Relaxed crystal structures

Y3Ni4As4 (Immm), relaxed in r2SCAN:
{"group": "Immm", "cell": {"a": 3.949, "b": 4.011, "c": 23.717}, "sites": [["Y", "2a", 0, 0, 0], ["Y", "4j", 0.5, 0, 0.3489], ["Ni", "4i", 0, 0, 0.2511], ["Ni", "4j", 0.5, 0, 0.0965], ["As", "4i", 0, 0, 0.4451], ["As", "4j", 0.5, 0, 0.1941]]}

Y3Ni4As4 (Immm), relaxed in r2SCAN:
{"group": "Immm", "cell": {"a": 13.365, "b": 6.662, "c": 4.071}, "sites": [["Y", "2d", 0.5, 0, 0.5], ["Y", "4e", 0.1301, 0, 0], ["Ni", "8n", 0.327, 0.1927, 0], ["As", "4f", 0.2162, 0.5, 0], ["As", "4h", 0, 0.2052, 0.5]]}

YCuAs2 (P4/nmm), no spin, relaxed in r2SCAN:
{"group": "P4/nmm", "origin": 2, "cell": {"a": 3.88, "c": 9.94}, "sites": [["Y", "2c", 0.25, 0.25, 0.2637], ["Cu", "2a", 0.75, 0.25, 0], ["As", "2b", 0.75, 0.25, 0.5], ["As", "2c", 0.25, 0.25, 0.8429]]}

Y2IrSi (Amm2), relaxed in r2SCAN:
{"group": "Amm2", "cell": {"a": 3.938, "b": 4.201, "c": 10.631}, "sites": [["Y", "2a", 0, 0, 0], ["Y", "2b", 0.5, 0, 0.2826], ["Ir", "2a", 0, 0, 0.7176], ["Si", "2b", 0.5, 0, 0.5779]]}

CaY4Zn5 (P4/mmm), relaxed in r2SCAN:
{"group": "P4/mmm", "cell": {"a": 3.579, "c": 17.929}, "sites": [["Ca", "1a", 0, 0, 0], ["Y", "2g", 0, 0, 0.2031], ["Y", "2g", 0, 0, 0.401], ["Zn", "1d", 0.5, 0.5, 0.5], ["Zn", "2h", 0.5, 0.5, 0.109], ["Zn", "2h", 0.5, 0.5, 0.3017]]}

YZn (Pm-3m), no spin, relaxed in r2SCAN:
{"group": "Pm-3m", "cell": {"a": 3.566}, "sites": [["Y", "1a", 0, 0, 0], ["Zn", "1b", 0.5, 0.5, 0.5]]}
